Relaxed point defects in Ti3GaC2 (P63/mmc)

Each is one defect in a periodic cell, named by the atoms that it adds and removes. Nearby atoms may have rearranged, and its site needn't be the most stable one. Unless it was free, the lattice is the bulk crystal's, which may come from another functional.

P in place of one Ti atom (C36Ga18PTi53), relaxed in r2SCAN:
108
Lattice="-9.2351 0 0 4.6176 -7.9978 0 0 0 18.2496" pbc="T T T"
C -3.137 -7.073 1.321
C 0.002 -7.105 1.3
C 3.141 -7.073 1.322
C -4.615 -4.512 1.321
C -1.544 -4.446 1.295
C 1.548 -4.446 1.295
C -6.157 -1.778 1.3
C -3.074 -1.777 1.3
C 0.002 -1.769 1.295
P -4.615 -6.219 2.044
Ti -1.528 -6.211 2.372
Ti 1.532 -6.211 2.372
Ti 0.002 -3.553 2.359
Ti -6.166 -3.55 2.372
Ti -3.065 -3.55 2.372
Ti -7.696 -0.899 2.372
Ti -4.615 -0.887 2.367
Ti -1.535 -0.899 2.372
Ga -1.543 -7.993 4.562
Ga 1.548 -7.993 4.562
Ga -2.977 -5.274 4.577
Ga 0.003 -5.325 4.573
Ga 2.982 -5.274 4.577
Ga -4.615 -2.672 4.562
Ga -1.532 -2.667 4.573
Ga 1.537 -2.667 4.573
Ga 0.002 -0.113 4.577
Ti -4.615 -6.219 6.761
Ti -1.533 -6.22 6.773
Ti 1.537 -6.22 6.773
Ti 0.002 -3.553 6.759
Ti -6.155 -3.549 6.773
Ti -3.075 -3.549 6.773
Ti -7.69 -0.89 6.773
Ti -4.615 -0.887 6.755
Ti -1.54 -0.89 6.773
C -3.077 -7.107 7.832
C 0.002 -7.109 7.842
C 3.082 -7.107 7.832
C -4.615 -4.443 7.832
C -1.536 -4.441 7.845
C 1.541 -4.441 7.845
C -6.153 -1.775 7.842
C -3.077 -1.775 7.842
C 0.002 -1.777 7.845
Ti -4.615 -7.996 9.129
Ti -6.154 -5.33 9.129
Ti -3.076 -5.331 9.129
Ti 0.002 -5.328 9.131
Ti -7.695 -2.666 9.131
Ti -4.615 -2.663 9.131
Ti -1.535 -2.666 9.131
Ti -6.153 0.001 9.131
Ti -3.077 0.001 9.131
C -4.615 -6.219 10.423
C -1.537 -6.219 10.425
C 1.542 -6.219 10.425
C -6.154 -3.553 10.425
C -3.076 -3.553 10.425
C 0.002 -3.553 10.426
C -7.694 -0.887 10.425
C -4.615 -0.887 10.424
C -1.536 -0.887 10.425
Ti -3.076 -7.107 11.493
Ti 0.002 -7.108 11.493
Ti 3.081 -7.107 11.493
Ti -4.615 -4.443 11.493
Ti -1.537 -4.442 11.495
Ti 1.542 -4.442 11.495
Ti -6.154 -1.776 11.493
Ti -3.076 -1.776 11.493
Ti 0.002 -1.775 11.495
Ga -1.537 -7.997 13.688
Ga 1.541 -7.997 13.688
Ga -6.156 -5.329 13.688
Ga -3.074 -5.329 13.688
Ga 0.002 -5.338 13.691
Ga -7.687 -2.661 13.691
Ga -4.615 -2.665 13.688
Ga -1.543 -2.661 13.691
Ga -9.233 -0.001 13.688
Ti -3.075 -7.109 15.876
Ti 0.002 -7.112 15.887
Ti 3.079 -7.109 15.876
Ti -4.615 -4.441 15.876
Ti -1.535 -4.441 15.882
Ti 1.539 -4.441 15.882
Ti -6.151 -1.774 15.887
Ti -3.079 -1.774 15.887
Ti 0.002 -1.779 15.882
C -4.615 -6.219 16.946
C -1.537 -6.22 16.955
C 1.541 -6.22 16.956
C -6.154 -3.552 16.956
C -3.077 -3.552 16.955
C 0.002 -3.553 16.955
C -7.693 -0.887 16.956
C -4.615 -0.887 16.974
C -1.538 -0.887 16.956
Ti -1.541 -7.994 18.244
Ti 1.545 -7.995 18.244
Ti -3.065 -5.324 18.23
Ti 0.002 -5.332 18.245
Ti 3.07 -5.324 18.23
Ti -7.692 -2.664 18.245
Ti -4.615 -2.669 18.244
Ti -1.539 -2.664 18.245
Ti 0.002 -0.011 18.23

P in place of one Ga atom (C36Ga17PTi54), relaxed in r2SCAN:
108
Lattice="-9.2351 0 0 4.6176 -7.9978 0 0 0 18.2496" pbc="T T T"
Ti -6.152 -5.338 0.026
Ti -3.083 -5.338 0.026
Ti 0 -5.332 0.01
Ti -7.699 -2.659 0.026
Ti -4.618 -2.666 0.023
Ti -1.537 -2.659 0.026
Ti -6.164 -0.001 0.026
Ti -3.071 -0.001 0.026
Ti 0 0 0.041
C -3.087 -7.114 1.342
C 0 -7.112 1.301
C 3.087 -7.114 1.342
C -4.618 -4.452 1.322
C -1.541 -4.442 1.301
C 1.541 -4.442 1.301
C -6.165 -1.773 1.322
C -3.07 -1.773 1.322
C 0 -1.768 1.342
Ti -4.618 -6.227 2.443
Ti -1.527 -6.214 2.376
Ti 1.527 -6.214 2.376
Ti -6.158 -3.555 2.38
Ti -3.077 -3.555 2.38
Ti 0 -3.568 2.376
Ti -7.701 -0.885 2.443
Ti -4.618 -0.887 2.38
Ti -1.534 -0.885 2.443
Ga -1.444 -7.954 4.562
Ga 1.444 -7.954 4.562
Ga -2.993 -5.271 4.562
Ga 0 -5.332 4.562
Ga 2.993 -5.271 4.562
Ga -1.549 -2.77 4.562
Ga 1.549 -2.77 4.562
Ga -4.618 -2.666 4.562
P 0 0 4.562
Ti -4.618 -6.227 6.682
Ti -1.527 -6.214 6.749
Ti 1.527 -6.214 6.749
Ti -6.158 -3.555 6.745
Ti -3.077 -3.555 6.745
Ti 0 -3.568 6.749
Ti -7.701 -0.885 6.682
Ti -4.618 -0.887 6.745
Ti -1.534 -0.885 6.682
C -3.087 -7.114 7.783
C 0 -7.112 7.824
C 3.087 -7.114 7.783
C -4.618 -4.452 7.803
C -1.541 -4.442 7.824
C 1.541 -4.442 7.824
C -6.165 -1.773 7.803
C -3.07 -1.773 7.803
C 0 -1.768 7.783
Ti -6.152 -5.338 9.099
Ti -3.083 -5.338 9.099
Ti 0 -5.332 9.115
Ti -7.699 -2.659 9.099
Ti -4.618 -2.666 9.102
Ti -1.537 -2.659 9.099
Ti -6.164 -0.001 9.099
Ti -3.071 -0.001 9.099
Ti 0 0 9.084
C -4.618 -6.223 10.393
C -1.541 -6.222 10.402
C 1.541 -6.222 10.402
C -6.156 -3.554 10.396
C -3.079 -3.554 10.396
C 0 -3.552 10.402
C -7.698 -0.888 10.393
C -4.618 -0.889 10.396
C -1.537 -0.888 10.393
Ti -3.08 -7.11 11.468
Ti 0 -7.111 11.472
Ti 3.08 -7.11 11.468
Ti -4.618 -4.444 11.469
Ti -1.541 -4.442 11.472
Ti 1.541 -4.442 11.472
Ti -6.157 -1.777 11.469
Ti -3.078 -1.777 11.469
Ti 0 -1.775 11.468
Ga -6.152 -5.331 13.687
Ga -3.083 -5.331 13.687
Ga 0 -5.332 13.687
Ga -7.692 -2.662 13.687
Ga -4.618 -2.666 13.687
Ga -1.543 -2.662 13.687
Ga -6.158 -0.005 13.687
Ga -3.077 -0.005 13.687
Ga 0 0 13.687
Ti -3.08 -7.11 15.906
Ti 0 -7.111 15.902
Ti 3.08 -7.11 15.906
Ti -4.618 -4.444 15.906
Ti -1.541 -4.442 15.902
Ti 1.541 -4.442 15.902
Ti -6.157 -1.777 15.906
Ti -3.078 -1.777 15.906
Ti 0 -1.775 15.906
C -4.618 -6.223 16.982
C -1.541 -6.222 16.973
C 1.541 -6.222 16.973
C -6.156 -3.554 16.978
C -3.079 -3.554 16.978
C 0 -3.552 16.973
C -7.698 -0.888 16.982
C -4.618 -0.889 16.978
C -1.537 -0.888 16.982

P in place of one C atom (C35Ga18PTi54), relaxed in r2SCAN:
108
Lattice="-9.2351 0 0 4.6176 -7.9978 0 0 0 18.2496" pbc="T T T"
Ti -4.618 -7.996 0
Ti -1.541 -7.997 0.006
Ti 1.541 -7.997 0.006
Ti -6.155 -5.333 0
Ti -3.08 -5.333 0
Ti 0 -5.332 0.007
Ti -4.618 -2.668 0.006
Ti -1.539 -2.666 0.007
Ti 1.539 -2.666 0.007
C -3.079 -7.109 1.293
C 0 -7.109 1.297
C 3.079 -7.109 1.293
C -4.618 -4.444 1.293
C -1.54 -4.444 1.295
C 1.54 -4.444 1.295
C -6.157 -1.778 1.297
C -3.078 -1.778 1.297
C 0 -1.777 1.295
Ti -4.618 -6.221 2.361
Ti -1.541 -6.22 2.365
Ti 1.541 -6.22 2.365
Ti -6.156 -3.556 2.365
Ti -3.079 -3.556 2.365
Ti 0 -3.555 2.365
Ti -7.697 -0.888 2.365
Ti -4.618 -0.889 2.364
Ti -1.538 -0.888 2.365
Ga -4.618 -7.991 4.557
Ga -6.151 -5.335 4.557
Ga -3.084 -5.335 4.557
Ga 0 -5.334 4.551
Ga -7.694 -2.665 4.551
Ga -4.618 -2.663 4.553
Ga -1.541 -2.665 4.551
Ga -6.154 -0.002 4.553
Ga -3.081 -0.002 4.553
Ti -1.534 -6.228 6.739
Ti 1.534 -6.228 6.739
Ti 0 -3.555 6.732
Ti -6.153 -3.546 6.739
Ti -3.082 -3.546 6.739
Ti -7.687 -0.89 6.739
Ti -4.618 -0.889 6.742
Ti -1.548 -0.89 6.739
Ti -4.618 -6.221 6.764
C -3.069 -7.115 7.811
C 0 -7.111 7.818
C 3.069 -7.115 7.811
C -4.618 -4.432 7.811
C -1.529 -4.438 7.805
C 1.529 -4.438 7.805
C -6.155 -1.776 7.818
C -3.08 -1.776 7.818
C 0 -1.789 7.805
Ti -2.997 -5.285 9.077
Ti 0 -5.334 9.116
Ti 2.997 -5.285 9.077
Ti -7.694 -2.665 9.116
Ti -1.541 -2.665 9.116
Ti -4.618 -2.65 9.11
Ti 0 -0.094 9.077
Ti -6.143 -0.008 9.11
Ti -3.093 -0.008 9.11
C -1.52 -6.221 10.413
C 1.52 -6.221 10.413
C 0 -3.555 10.409
C -6.166 -3.538 10.413
C -3.069 -3.538 10.413
C -7.686 -0.905 10.413
C -4.618 -0.889 10.401
C -1.549 -0.905 10.413
P -4.618 -6.221 10.485
Ti 0 -7.114 11.486
Ti -1.529 -4.437 11.488
Ti 1.529 -4.437 11.488
Ti -6.153 -1.775 11.486
Ti -3.082 -1.775 11.486
Ti 0 -1.789 11.488
Ti -2.922 -7.2 11.592
Ti 2.922 -7.2 11.592
Ti -4.618 -4.262 11.592
Ga -3.047 -5.314 13.701
Ga 0 -5.333 13.689
Ga 3.047 -5.314 13.701
Ga -1.54 -2.666 13.689
Ga 1.54 -2.666 13.689
Ga -4.618 -2.593 13.728
Ga -6.093 -0.037 13.728
Ga -3.142 -0.037 13.728
Ga 0 -0.037 13.701
Ti -3.076 -7.111 15.879
Ti 0 -7.109 15.903
Ti 3.076 -7.111 15.879
Ti -4.618 -4.44 15.879
Ti -1.536 -4.441 15.897
Ti 1.536 -4.441 15.897
Ti -6.157 -1.777 15.903
Ti -3.078 -1.777 15.903
Ti 0 -1.781 15.897
C -4.618 -6.221 16.948
C -1.542 -6.22 16.961
C 1.542 -6.22 16.961
C -6.156 -3.557 16.961
C -3.08 -3.557 16.961
C 0 -3.555 16.966
C -7.697 -0.886 16.961
C -4.618 -0.889 16.972
C -1.538 -0.886 16.961

W in place of one Ti atom (C36Ga18Ti53W), relaxed in r2SCAN:
108
Lattice="-9.2351 0 0 4.6176 -7.9978 0 0 0 18.2496" pbc="T T T"
Ti -1.548 -7.993 0.014
Ti 1.548 -7.993 0.014
Ti 0 -5.327 0.01
Ti -4.618 -2.676 0.014
Ti -1.535 -2.669 0.01
Ti 1.535 -2.669 0.01
C -3.082 -7.107 1.288
C 0 -7.104 1.302
C 3.082 -7.107 1.288
C -4.618 -4.448 1.288
C -1.538 -4.443 1.299
C 1.538 -4.443 1.299
C -6.161 -1.78 1.302
C -3.074 -1.78 1.302
C 0 -1.778 1.299
W -4.618 -6.221 2.331
Ti -1.537 -6.216 2.38
Ti 1.537 -6.216 2.38
Ti -6.162 -3.554 2.38
Ti -3.074 -3.554 2.38
Ti 0 -3.555 2.379
Ti -7.698 -0.893 2.38
Ti -4.618 -0.889 2.367
Ti -1.537 -0.893 2.38
Ga -4.618 -7.951 4.544
Ga -6.116 -5.355 4.544
Ga -3.119 -5.355 4.544
Ga 0 -5.339 4.559
Ga -7.689 -2.662 4.559
Ga -1.546 -2.662 4.559
Ga -4.618 -2.648 4.566
Ga -6.141 -0.009 4.566
Ga -3.094 -0.009 4.566
Ti -4.618 -6.221 6.772
Ti -1.541 -6.223 6.751
Ti 1.541 -6.223 6.751
Ti -6.154 -3.555 6.751
Ti -3.082 -3.555 6.751
Ti 0 -3.555 6.756
Ti -7.695 -0.886 6.751
Ti -4.618 -0.889 6.764
Ti -1.54 -0.886 6.751
C -3.077 -7.11 7.831
C 0 -7.108 7.825
C 3.077 -7.11 7.831
C -4.618 -4.442 7.831
C -1.54 -4.444 7.818
C 1.54 -4.444 7.818
C -6.158 -1.778 7.825
C -3.077 -1.778 7.825
C 0 -1.776 7.818
Ti -3.077 -5.331 9.122
Ti 0 -5.332 9.118
Ti 3.077 -5.331 9.122
Ti -4.618 -2.667 9.122
Ti -1.54 -2.666 9.118
Ti 1.54 -2.666 9.118
Ti -6.157 0 9.122
Ti -3.078 0 9.122
Ti 0 -0.001 9.122
C -4.618 -6.221 10.417
C -1.539 -6.22 10.414
C 1.539 -6.22 10.414
C -6.157 -3.555 10.414
C -3.078 -3.555 10.414
C 0 -3.555 10.412
C -7.696 -0.889 10.414
C -4.618 -0.889 10.415
C -1.539 -0.889 10.414
Ti -3.078 -7.11 11.486
Ti 0 -7.109 11.485
Ti 3.078 -7.11 11.486
Ti -4.618 -4.442 11.486
Ti -1.538 -4.443 11.484
Ti 1.538 -4.443 11.484
Ti -6.157 -1.777 11.485
Ti -3.078 -1.777 11.485
Ti 0 -1.778 11.484
Ga -3.078 -5.332 13.687
Ga 0 -5.333 13.687
Ga 3.078 -5.332 13.687
Ga -7.695 -2.665 13.687
Ga -4.618 -2.662 13.69
Ga -1.54 -2.665 13.687
Ga -6.153 -0.002 13.69
Ga -3.082 -0.002 13.69
Ga 0 -0.001 13.687
Ti -3.079 -7.109 15.889
Ti 0 -7.11 15.898
Ti 3.079 -7.109 15.889
Ti -4.618 -4.444 15.889
Ti -1.539 -4.443 15.889
Ti 1.539 -4.443 15.889
Ti -6.156 -1.777 15.898
Ti -3.079 -1.777 15.898
Ti 0 -1.777 15.889
C -4.618 -6.221 16.95
C -1.538 -6.22 16.96
C 1.538 -6.22 16.96
C -6.158 -3.554 16.96
C -3.077 -3.554 16.96
C 0 -3.555 16.96
C -7.696 -0.89 16.96
C -4.618 -0.889 16.969
C -1.539 -0.89 16.96
Ti -3.069 -5.327 18.247
Ti 3.069 -5.327 18.247
Ti 0 -0.01 18.247

W in place of one Ga atom (C36Ga17Ti54W, net moment 0.7 μB), relaxed in r2SCAN:
108
Lattice="-9.2351 0 0 4.6176 -7.9978 0 0 0 18.2496" pbc="T T T"
Ti -6.151 -5.329 0.003
Ti -3.079 -5.329 0.003
Ti 0.003 -5.33 0.008
Ti -7.69 -2.662 0.003
Ti -4.615 -2.664 0.009
Ti -1.539 -2.662 0.003
Ti -6.154 -0.002 0.003
Ti -3.075 -0.002 0.003
C -3.074 -7.107 1.267
C 0.003 -7.107 1.305
C 3.08 -7.106 1.267
C -4.615 -4.437 1.299
C -1.536 -4.442 1.305
C 1.542 -4.441 1.305
C -6.15 -1.778 1.299
C -3.08 -1.778 1.299
C 0.003 -1.778 1.267
Ti -4.615 -6.242 2.373
Ti -1.551 -6.227 2.368
Ti 1.556 -6.227 2.368
Ti -6.157 -3.555 2.383
Ti -3.072 -3.555 2.383
Ti 0.003 -3.537 2.368
Ti -7.713 -0.875 2.373
Ti -4.615 -0.883 2.383
Ti -1.516 -0.875 2.373
W -4.615 -7.996 4.563
Ga -1.646 -7.992 4.563
Ga 1.65 -7.994 4.563
Ga -3.126 -5.427 4.563
Ga 3.133 -5.427 4.563
Ga 0.001 -5.331 4.563
Ga -4.614 -2.664 4.563
Ga -1.48 -2.572 4.563
Ga 1.484 -2.571 4.563
Ti -6.158 -3.555 6.743
Ti -3.073 -3.556 6.744
Ti -4.616 -0.884 6.744
Ti -4.616 -6.243 6.753
Ti -1.552 -6.228 6.759
Ti 1.555 -6.228 6.758
Ti 0.002 -3.537 6.758
Ti -7.714 -0.876 6.754
Ti -1.517 -0.876 6.754
C 0.002 -7.108 7.822
C -4.616 -4.437 7.827
C -1.537 -4.442 7.822
C 1.541 -4.442 7.822
C -6.151 -1.779 7.827
C -3.081 -1.779 7.827
C -3.075 -7.107 7.86
C 3.078 -7.107 7.859
C 0.002 -1.778 7.86
Ti -4.616 -7.997 9.142
Ti -6.152 -5.329 9.123
Ti -3.08 -5.33 9.123
Ti 0.002 -5.331 9.118
Ti -7.691 -2.663 9.123
Ti -4.616 -2.665 9.117
Ti -1.54 -2.663 9.123
Ti -6.155 -0.003 9.123
Ti -3.077 -0.003 9.123
C -4.616 -6.218 10.422
C -1.536 -6.219 10.419
C 1.539 -6.219 10.419
C -6.155 -3.554 10.418
C -3.076 -3.554 10.418
C 0.002 -3.555 10.419
C -7.693 -0.889 10.422
C -4.616 -0.888 10.418
C -1.539 -0.889 10.422
Ti -3.076 -7.108 11.493
Ti 0.002 -7.109 11.487
Ti 3.08 -7.108 11.493
Ti -4.616 -4.441 11.491
Ti -1.538 -4.442 11.487
Ti 1.541 -4.442 11.487
Ti -6.154 -1.777 11.491
Ti -3.078 -1.777 11.491
Ti 0.002 -1.777 11.493
Ga -4.615 -7.996 13.688
Ga -6.152 -5.327 13.688
Ga -3.079 -5.327 13.688
Ga 0.002 -5.331 13.688
Ga -7.689 -2.664 13.688
Ga -4.615 -2.665 13.688
Ga -1.541 -2.664 13.688
Ga -6.153 -0.003 13.688
Ga -3.078 -0.003 13.688
Ti -3.075 -7.107 15.883
Ti 0.003 -7.108 15.889
Ti 3.081 -7.107 15.883
Ti -4.615 -4.44 15.885
Ti -1.537 -4.441 15.889
Ti 1.542 -4.441 15.889
Ti -6.153 -1.776 15.885
Ti -3.077 -1.776 15.885
Ti 0.003 -1.776 15.883
C -4.615 -6.217 16.954
C -1.535 -6.218 16.957
C 1.541 -6.218 16.957
C -6.154 -3.553 16.958
C -3.075 -3.553 16.958
C 0.003 -3.555 16.957
C -7.692 -0.888 16.954
C -4.615 -0.887 16.958
C -1.538 -0.888 16.954
Ti -4.615 -7.996 18.234

W in place of one C atom (C35Ga18Ti54W, net moment 1.2 μB), relaxed in r2SCAN:
108
Lattice="-9.2351 0 0 4.6176 -7.9978 0 0 0 18.2496" pbc="T T T"
Ti 1.522 -2.691 0.015
Ti -6.166 -0.013 0.005
Ti -0.029 -0.016 0.005
C -3.096 -7.125 1.288
C -0.015 -7.124 1.284
C 3.058 -7.126 1.285
C -4.635 -4.459 1.282
C -1.556 -4.46 1.284
C 1.522 -4.462 1.288
C -6.173 -1.795 1.288
C -3.096 -1.794 1.281
C -0.019 -1.794 1.291
Ti -4.636 -6.235 2.348
Ti 1.523 -6.238 2.35
Ti -3.095 -3.57 2.35
Ti -4.633 -0.906 2.348
Ti -1.558 -6.236 2.352
Ti -6.17 -3.573 2.354
Ti -0.021 -3.573 2.354
Ti -7.714 -0.904 2.357
Ti -1.56 -0.907 2.351
Ga -0.013 -5.355 4.534
Ga 3.068 -5.353 4.536
Ga -3.102 -5.349 4.532
Ga -4.632 -2.679 4.532
Ga -1.565 -2.679 4.535
Ga 1.53 -2.683 4.533
Ga -6.159 -0.025 4.531
Ga -3.1 -0.022 4.534
Ga -0.019 -0.013 4.533
Ti -4.635 -6.236 6.723
Ti -1.549 -6.248 6.702
Ti 1.516 -6.25 6.714
Ti -6.166 -3.566 6.71
Ti -3.099 -3.56 6.706
Ti -0.014 -3.577 6.717
Ti -7.701 -0.906 6.702
Ti -4.632 -0.91 6.727
Ti -1.567 -0.908 6.71
C -3.102 -7.122 7.773
C -0.013 -7.129 7.788
C 3.068 -7.12 7.804
C -4.634 -4.47 7.8
C -1.553 -4.459 7.776
C 1.527 -4.468 7.793
C -6.17 -1.8 7.785
C -3.096 -1.795 7.79
C -0.016 -1.8 7.772
Ti -3.038 -5.301 9.029
Ti 3.014 -5.324 9.046
Ti -0.021 -0.073 9.026
Ti -0.025 -5.354 9.084
Ti -4.628 -2.704 9.092
Ti -1.562 -2.68 9.078
Ti 1.521 -2.689 9.063
Ti -6.171 -0.015 9.062
Ti -3.087 -0.015 9.097
C -1.585 -6.232 10.336
C -7.715 -0.91 10.331
C 1.542 -6.24 10.382
C -6.15 -3.606 10.366
C -3.103 -3.566 10.357
C -0.009 -3.572 10.368
C -4.652 -0.902 10.381
C -1.578 -0.909 10.352
W -3.299 -7.046 11.246
Ti 1.551 -4.457 11.436
Ti -1.565 -4.445 11.441
Ti -6.207 -1.812 11.407
Ti -0.014 -1.777 11.391
Ti 3.054 -7.175 11.504
Ti -0.043 -7.113 11.452
Ti -4.582 -4.489 11.526
Ti -3.106 -1.802 11.466
Ti -2.414 -6.164 13.536
Ga -4.409 -7.893 13.624
Ga 1.544 -7.875 13.665
Ga 2.967 -5.483 13.671
Ga 0.104 -5.246 13.672
Ga -3.029 -3.746 13.683
Ga -5.279 -2.877 13.658
Ga 1.289 -2.735 13.663
Ga -1.395 -1.956 13.652
Ga -5.719 -0.364 13.685
Ti -3.112 -1.792 15.848
Ti -3.101 -7.153 15.933
Ti -0.026 -7.111 15.872
Ti 3.064 -7.139 15.869
Ti -4.625 -4.469 15.861
Ti -1.55 -4.454 15.874
Ti 1.536 -4.447 15.886
Ti -6.203 -1.808 15.923
Ti -0.001 -1.783 15.921
C 1.528 -6.236 16.949
C -4.642 -6.239 16.953
C -1.55 -6.226 16.964
C -6.164 -3.582 16.969
C -3.098 -3.566 16.959
C -0.012 -3.568 16.959
C -7.714 -0.914 16.991
C -4.643 -0.901 16.951
C -1.57 -0.91 16.958
Ti 3.062 -5.352 18.238
Ti -3.094 -5.341 18.239
Ti -0.015 -5.348 18.24
Ti -4.629 -2.684 18.237
Ti -1.562 -2.682 18.238
Ti -3.099 -0.018 18.229
